Relaxed structures: Im-3m W(100) on Pm-3m BaZrO3(100)

9 cells of W(100) on 5 of BaZrO3(100), with [010] along [012]; the film is strained by −1.0% and −1.0% in the plane and +0.9% along its normal. The learned potential PET-MAD placed the film on the substrate, for up to three pairs of terminations. DFT then relaxed up to 6 Å on each side of the interface, with the rest of the substrate held and the rest of the film rigid, and the same atoms of each slab alone.

The interface (Ba25O75W72Zr25), relaxed in r2SCAN+rVV10:
197
Lattice="4.1947 8.3894 0 -8.3894 4.1947 0 0 0 46.08" pbc="T T F"
O -2.106 2.092 7.059
O -6.301 6.287 7.059
O -2.106 6.287 7.059
O 2.089 6.287 7.059
O -2.106 10.481 7.059
Ba -8.383 4.197 7.209
Ba -4.188 4.197 7.209
Ba 0.007 4.197 7.209
Ba -4.188 8.392 7.209
Ba 0.007 8.392 7.209
Zr -2.097 2.097 9.1
O -0.001 2.091 9.126
O -6.294 4.192 9.126
O -2.1 4.192 9.126
O 2.095 4.192 9.126
Zr -6.291 6.291 9.1
O -4.196 6.285 9.126
Zr -2.097 6.291 9.1
O -0.001 6.285 9.126
Zr 2.098 6.291 9.1
O -2.1 8.387 9.126
O 2.095 8.387 9.126
O -4.196 10.48 9.126
Zr -2.097 10.486 9.1
O -0.001 10.48 9.126
Ba 0 -0.001 11.273
O -2.098 2.096 11.251
Ba -4.195 4.194 11.273
Ba 0 4.194 11.273
O -6.293 6.29 11.251
O -2.098 6.29 11.251
O 2.097 6.29 11.251
Ba -4.194 8.389 11.273
Ba 0 8.389 11.273
O -2.098 10.485 11.251
O -4.195 2.097 13.34
Zr -2.097 2.097 13.34
O 0 2.097 13.34
O -6.292 4.195 13.34
O -2.097 4.195 13.34
O 2.097 4.195 13.34
Zr -6.292 6.292 13.34
O -4.195 6.292 13.34
Zr -2.097 6.292 13.34
O 0 6.292 13.34
Zr 2.097 6.292 13.34
O -2.097 8.389 13.34
O 2.097 8.389 13.34
O -4.195 10.487 13.34
Zr -2.097 10.487 13.34
Ba 0 0 15.438
O -2.097 2.097 15.438
Ba -4.195 4.195 15.438
Ba 0 4.195 15.438
O -6.292 6.292 15.438
O -2.097 6.292 15.438
O 2.097 6.292 15.438
Ba -4.195 8.389 15.438
Ba 0 8.389 15.438
O -2.097 10.487 15.438
O -4.195 2.097 17.535
Zr -2.097 2.097 17.535
O 0 2.097 17.535
O -6.292 4.195 17.535
O -2.097 4.195 17.535
O 2.097 4.195 17.535
Zr -6.292 6.292 17.535
O -4.195 6.292 17.535
Zr -2.097 6.292 17.535
O 0 6.292 17.535
Zr 2.097 6.292 17.535
O -2.097 8.389 17.535
O 2.097 8.389 17.535
O -4.195 10.487 17.535
Zr -2.097 10.487 17.535
Ba 0 0 19.632
O -2.097 2.097 19.632
Ba -4.195 4.195 19.632
Ba 0 4.195 19.632
O -6.292 6.292 19.632
O -2.097 6.292 19.632
O 2.097 6.292 19.632
Ba -4.195 8.389 19.632
Ba 0 8.389 19.632
O -2.097 10.487 19.632
O -6.348 4.221 21.57
O -0.03 6.315 21.59
O 0.023 10.459 21.618
Zr -2.083 2.069 21.732
O 0.001 2.106 21.747
O 2.083 4.187 21.691
Zr -6.286 6.284 21.719
O -4.204 6.284 21.723
Zr 2.054 6.272 21.733
O -2.131 8.427 21.706
O 2.121 8.357 21.661
Zr -2.071 10.539 21.735
O -2.102 4.172 21.82
Zr -2.123 6.314 21.751
O -4.204 10.486 21.924
Ba -0.029 8.388 23.398
Ba -0.122 4.024 23.811
Ba -8.161 4.139 23.817
O 1.674 6.159 23.84
O -2.068 6.323 23.826
O -1.733 10.958 23.777
O -2.063 1.828 23.879
Ba -4.032 4.404 23.905
O -6.263 6.26 23.859
Ba -4.468 8.507 23.863
O -2.188 8.797 24.92
O 2.772 7.678 25.826
O -0.004 1.77 25.942
O 1.81 4.22 25.933
O -4.112 6.645 25.942
Zr -2.057 7.12 25.928
Zr -1.481 10.481 25.86
Zr -2.076 1.232 25.957
O -5.955 4.197 26.034
O -0.763 5.486 26.029
Zr -6.262 6.306 26.05
Zr 1.255 6.263 25.969
O 0.191 8.239 25.977
O -3.604 2.712 26.055
O -3.663 10.459 26.453
W 3.283 7.025 27.752
W 0.007 1.553 28.019
W -2.908 2.932 27.999
W 1.678 4.267 28.027
W -1.161 5.325 28.02
W -4.058 6.825 28.031
W -5.681 4.199 28.053
W 0.084 8.35 28.067
W -2.881 9.675 28.12
W -6.209 6.294 29.521
W 0.833 6.287 29.486
W -1.985 7.605 29.532
W 2.168 9.1 29.479
W -0.648 10.448 29.539
W -0.585 3.464 29.601
W -3.419 4.866 29.584
W -4.796 9.056 29.624
W -3.409 11.892 29.627
W 2.884 6.991 31.145
W 0.083 1.39 31.188
W -2.725 2.771 31.172
W -5.512 4.179 31.198
W 1.501 4.188 31.19
W -1.291 5.571 31.172
W -4.1 6.952 31.196
W 0.096 8.367 31.162
W -2.7 9.753 31.198
W 0.803 6.277 32.74
W -1.996 7.662 32.747
W 2.187 9.072 32.745
W -0.612 10.464 32.748
W -0.607 3.482 32.756
W -3.396 4.867 32.757
W -6.199 6.274 32.754
W -4.796 9.075 32.762
W -3.41 11.865 32.769
W 0.092 1.379 34.359
W -2.704 2.777 34.359
W -5.501 4.176 34.359
W 1.491 4.176 34.359
W -1.306 5.574 34.359
W -4.102 6.972 34.359
W 2.889 6.972 34.359
W 0.092 8.37 34.359
W -2.704 9.769 34.359
W -0.606 3.477 35.918
W -3.403 4.876 35.918
W -6.199 6.274 35.918
W 0.792 6.274 35.918
W -2.005 7.672 35.918
W -4.801 9.07 35.918
W 2.19 9.07 35.918
W -0.606 10.469 35.918
W -3.403 11.867 35.918
W 0.095 1.381 37.572
W -2.702 2.78 37.572
W -5.498 4.178 37.572
W 1.493 4.178 37.572
W -1.304 5.576 37.572
W -4.1 6.974 37.572
W 2.891 6.974 37.572
W 0.095 8.373 37.572
W -2.702 9.771 37.572
W -0.599 3.479 38.995
W -3.395 4.877 38.995
W -6.191 6.276 38.995
W 0.8 6.276 38.995
W -1.997 7.674 38.995
W -4.793 9.072 38.995
W 2.198 9.072 38.995
W -0.599 10.47 38.995
W -3.395 11.868 38.995

The strained slab of Im-3m W(100) alone (W72), relaxed in r2SCAN+rVV10:
72
Lattice="4.1947 8.3894 0 -8.3894 4.1947 0 0 0 24" pbc="T T F"
W 0.103 1.242 6.536
W -5.65 4.529 6.537
W -1.457 5.927 6.536
W -4.086 6.838 6.536
W 2.743 7.326 6.536
W 0.105 8.234 6.536
W -2.805 2.875 6.613
W 1.385 4.272 6.614
W -2.812 9.864 6.613
W -0.693 3.579 7.997
W -4.888 9.172 7.996
W -0.693 10.57 7.994
W -3.472 4.944 8.055
W 0.723 6.342 8.055
W -6.292 6.413 8.055
W -2.097 7.811 8.055
W 2.097 9.209 8.055
W -3.472 11.935 8.055
W -5.582 4.278 9.65
W 2.807 7.074 9.65
W 0.01 8.476 9.65
W 0.01 1.485 9.65
W -2.789 2.88 9.692
W 1.406 4.279 9.693
W -1.388 5.676 9.65
W -4.185 7.078 9.65
W -2.789 9.872 9.692
W -0.69 3.58 11.226
W -3.486 4.979 11.238
W -6.282 6.376 11.238
W 0.709 6.378 11.238
W -2.087 7.775 11.238
W -4.885 9.173 11.226
W 2.108 9.173 11.238
W -0.69 10.571 11.226
W -3.486 11.97 11.238
W 0.009 1.483 12.84
W -2.787 2.881 12.84
W -5.584 4.279 12.84
W 1.408 4.279 12.84
W -1.389 5.678 12.84
W -4.185 7.076 12.84
W 2.806 7.076 12.84
W 0.009 8.474 12.84
W -2.787 9.872 12.84
W -0.689 3.581 14.399
W -3.486 4.979 14.399
W -6.282 6.378 14.399
W 0.709 6.378 14.399
W -2.088 7.776 14.399
W -4.884 9.174 14.399
W 2.107 9.174 14.399
W -0.689 10.572 14.399
W -3.486 11.97 14.399
W 0.012 1.485 16.053
W -2.785 2.883 16.053
W -5.581 4.282 16.053
W 1.41 4.282 16.053
W -1.387 5.68 16.053
W -4.183 7.078 16.053
W 2.808 7.078 16.053
W 0.012 8.476 16.053
W -2.785 9.874 16.053
W -0.682 3.583 17.476
W -3.478 4.981 17.476
W -6.275 6.379 17.476
W 0.717 6.379 17.476
W -2.08 7.777 17.476
W -4.876 9.176 17.476
W 2.115 9.176 17.476
W -0.682 10.574 17.476
W -3.478 11.972 17.476

The interface (Ba25O75W72Zr25), relaxed in r2SCAN+rVV10:
197
Lattice="4.1947 8.3894 0 -8.3894 4.1947 0 0 0 46.08" pbc="T T F"
O 0.002 2.095 6.925
O -6.289 4.192 6.926
O -2.094 4.192 6.926
O -4.192 6.289 6.925
O 0.002 6.289 6.925
O -6.289 8.387 6.926
O -2.094 8.387 6.926
O 2.101 8.387 6.926
O -4.192 10.484 6.925
O 0.002 10.484 6.925
Zr -2.099 2.093 6.953
Zr -6.294 6.288 6.953
Zr -2.099 6.288 6.953
Zr 2.096 6.288 6.953
Zr -2.099 10.483 6.953
O -2.095 2.096 8.935
Ba -4.197 4.192 8.86
Ba -0.002 4.192 8.86
O -6.29 6.29 8.935
O -2.095 6.29 8.935
O 2.1 6.291 8.935
Ba -4.197 8.387 8.86
Ba -0.002 8.387 8.86
Ba 4.193 8.387 8.86
O -2.095 10.485 8.935
O 0.001 2.095 11.046
O -6.289 4.194 11.047
O -2.094 4.194 11.047
O -4.193 6.289 11.046
O 0.001 6.289 11.046
O -6.289 8.388 11.047
O -2.094 8.388 11.047
O 2.1 8.388 11.047
O -4.193 10.484 11.046
O 0.001 10.484 11.046
Zr -2.1 2.096 11.055
Zr -6.294 6.291 11.055
Zr -2.1 6.291 11.055
Zr 2.095 6.291 11.055
Zr -2.1 10.486 11.055
Ba 0 0 13.13
O -2.097 2.097 13.13
Ba -4.195 4.195 13.13
Ba 0 4.195 13.13
O -6.292 6.292 13.13
O -2.097 6.292 13.13
O 2.097 6.292 13.13
Ba -4.195 8.389 13.13
Ba 0 8.389 13.13
O -2.097 10.487 13.13
O -4.195 2.097 15.228
Zr -2.097 2.097 15.228
O 0 2.097 15.228
O -6.292 4.195 15.228
O -2.097 4.195 15.228
O 2.097 4.195 15.228
Zr -6.292 6.292 15.228
O -4.195 6.292 15.228
Zr -2.097 6.292 15.228
O 0 6.292 15.228
Zr 2.097 6.292 15.228
O -2.097 8.389 15.228
O 2.097 8.389 15.228
O -4.195 10.487 15.228
Zr -2.097 10.487 15.228
Ba 0 0 17.325
O -2.097 2.097 17.325
Ba -4.195 4.195 17.325
Ba 0 4.195 17.325
O -6.292 6.292 17.325
O -2.097 6.292 17.325
O 2.097 6.292 17.325
Ba -4.195 8.389 17.325
Ba 0 8.389 17.325
O -2.097 10.487 17.325
O -4.195 2.097 19.422
Zr -2.097 2.097 19.422
O 0 2.097 19.422
O -6.292 4.195 19.422
O -2.097 4.195 19.422
O 2.097 4.195 19.422
Zr -6.292 6.292 19.422
O -4.195 6.292 19.422
Zr -2.097 6.292 19.422
O 0 6.292 19.422
Zr 2.097 6.292 19.422
O -2.097 8.389 19.422
O 2.097 8.389 19.422
O -4.195 10.487 19.422
Zr -2.097 10.487 19.422
O -2.098 2.068 21.527
Ba -4.199 4.197 21.496
Ba -0.004 4.193 21.496
O -6.321 6.293 21.527
O -2.097 6.29 21.487
O 2.132 6.291 21.524
Ba -4.191 8.395 21.496
Ba 0.002 8.386 21.496
Ba 4.194 8.387 21.486
O -2.096 10.52 21.525
O -4.196 2.098 23.538
O -6.29 8.388 23.537
Zr -2.113 2.071 23.626
O -0.03 2.097 23.6
O -6.296 4.224 23.597
O -2.108 4.163 23.597
Zr -6.321 6.306 23.627
O -4.226 6.297 23.605
Zr -2.098 6.292 23.616
O 0.033 6.282 23.575
Zr 2.121 6.277 23.627
O -2.093 8.421 23.584
O 2.098 8.362 23.597
O -4.167 10.49 23.594
Zr -2.084 10.513 23.629
Ba -4.137 4.181 25.52
Ba 0.012 4.267 25.519
Ba -4.211 8.329 25.513
Ba -0.075 8.403 25.515
Ba 4.19 8.38 25.504
O -2.046 6.309 25.584
O -2.29 1.901 25.789
O 2.286 6.101 25.784
O -6.491 6.479 25.788
O -1.916 10.675 25.786
W -2.5 1.664 27.865
W 2.526 5.885 27.881
W -6.731 6.679 27.867
W -1.71 10.923 27.887
W -0.015 0.007 28.206
W -1.614 4.272 28.232
W -4.132 5.79 28.233
W -0.104 6.795 28.227
W -2.619 8.271 28.219
W -0.668 2.12 29.582
W -3.566 3.457 29.56
W -6.28 4.837 29.582
W 0.72 4.834 29.554
W -4.94 7.742 29.564
W 2.053 7.728 29.572
W -0.663 9.117 29.553
W -3.556 10.451 29.57
W -2.11 6.285 29.727
W -2.797 1.418 31.191
W -1.408 4.178 31.233
W -4.22 5.582 31.231
W 2.754 5.604 31.193
W -6.98 6.97 31.193
W -0.006 6.99 31.232
W -2.816 8.392 31.229
W 4.18 8.382 31.212
W -1.43 11.151 31.194
W -0.705 2.088 32.778
W -3.513 3.485 32.78
W -6.309 4.878 32.778
W 0.688 4.885 32.779
W -2.112 6.285 32.805
W -4.911 7.686 32.78
W 2.084 7.693 32.776
W -0.712 9.084 32.779
W -3.519 10.482 32.776
W 1.383 2.79 34.386
W -1.413 4.188 34.386
W -4.21 5.586 34.386
W 2.782 5.586 34.386
W -0.015 6.984 34.386
W -2.811 8.383 34.386
W 4.18 8.383 34.386
W 1.383 9.781 34.386
W -1.413 11.179 34.386
W -0.714 2.091 35.946
W -3.51 3.49 35.946
W -6.307 4.888 35.946
W 0.685 4.888 35.946
W -2.112 6.286 35.946
W -4.908 7.684 35.946
W 2.083 7.684 35.946
W -0.714 9.082 35.946
W -3.51 10.481 35.946
W 1.386 2.792 37.6
W -1.411 4.19 37.6
W -4.207 5.588 37.6
W 2.784 5.588 37.6
W -0.013 6.987 37.6
W -2.809 8.385 37.6
W 4.182 8.385 37.6
W 1.386 9.783 37.6
W -1.411 11.181 37.6
W -0.706 2.093 39.023
W -3.502 3.491 39.023
W -6.299 4.889 39.023
W 0.693 4.889 39.023
W -2.104 6.288 39.023
W -4.901 7.686 39.023
W 2.091 7.686 39.023
W -0.706 9.084 39.023
W -3.502 10.482 39.023
